Relaxed crystal structures

PbOsF6 (P-1), relaxed in r2SCAN:
{"group": "P-1", "cell": {"a": 4.661, "b": 5.59, "c": 5.705, "alpha": 96.55, "beta": 106.91, "gamma": 113.23}, "sites": [["Pb", "1a", 0, 0, 0], ["Os", "1g", 0, 0.5, 0.5], ["F", "2i", 0.1012, 0.2573, 0.6796], ["F", "2i", 0.2347, 0.4641, 0.2738], ["F", "2i", 0.3664, 0.8243, 0.7654]]}

Pb2NiF6 (I4/mmm), relaxed in r2SCAN:
{"group": "I4/mmm", "cell": {"a": 3.935, "c": 15.69}, "sites": [["Ni", "2a", 0, 0, 0], ["Pb", "4e", 0, 0, 0.3467], ["F", "4c", 0, 0.5, 0], ["F", "4d", 0, 0.5, 0.25], ["F", "4e", 0, 0, 0.1257]]}

OsF4 (Fdd2), relaxed in r2SCAN:
{"group": "Fdd2", "cell": {"a": 9.778, "b": 9.48, "c": 5.701}, "sites": [["Os", "8a", 0, 0, 0], ["F", "16b", 0.1564, 0.1349, -0.0055], ["F", "16b", 0.9065, 0.1176, 0.2049]]}

PbOs2O6 (P-31m), relaxed in r2SCAN:
{"group": "P-31m", "cell": {"a": 5.3, "c": 5.164}, "sites": [["Pb", "1a", 0, 0, 0], ["Os", "2d", "1/3", "2/3", 0.5], ["O", "6k", 0.3793, 0, 0.2984]]}

OsO2F (Imma), relaxed in r2SCAN:
{"group": "Imma", "cell": {"a": 5.281, "b": 7.716, "c": 5.148}, "sites": [["Os", "4a", 0, 0, 0], ["O", "8g", 0.25, 0.032, 0.25], ["F", "4e", 0, 0.25, 0.8858]]}

PbMoF5 (Amm2), relaxed in r2SCAN:
{"group": "Amm2", "cell": {"a": 9.315, "b": 5.346, "c": 10.942}, "sites": [["Pb", "4c", 0.2616, 0, 0], ["Mo", "4c", 0.1311, 0, 0.2851], ["F", "2a", 0, 0, 0.1256], ["F", "2b", 0.5, 0, 0.0229], ["F", "4c", 0.2589, 0, 0.4308], ["F", "4d", 0, 0.2473, 0.387], ["F", "8f", 0.2439, 0.2383, 0.1831]]}

Pb3Mo2F12 (P-6), relaxed in r2SCAN:
{"group": "P-6", "cell": {"a": 6.39, "c": 7.832}, "sites": [["Mo", "2g", 0, 0, 0.3486], ["Pb", "2h", "1/3", "2/3", 0.2286], ["Pb", "1e", "2/3", "1/3", 0], ["F", "3j", 0.0844, 0.4385, 0], ["F", "3k", 0.0689, 0.3069, 0.5], ["F", "6l", 0.3017, 0.2406, 0.2281]]}

PbOsO3 (Fd-3m), relaxed in r2SCAN:
{"group": "Fd-3m", "origin": 2, "cell": {"a": 10.342}, "sites": [["Os", "16c", 0, 0, 0], ["Pb", "16d", 0.5, 0.5, 0.5], ["O", "48f", 0.3192, 0.125, 0.125]]}

Pb2CuF6 (I4/mmm), relaxed in r2SCAN:
{"group": "I4/mmm", "cell": {"a": 4.027, "c": 15.025}, "sites": [["Cu", "2a", 0, 0, 0], ["Pb", "4e", 0, 0, 0.3479], ["F", "4c", 0, 0.5, 0], ["F", "4d", 0, 0.5, 0.25], ["F", "4e", 0, 0, 0.1265]]}
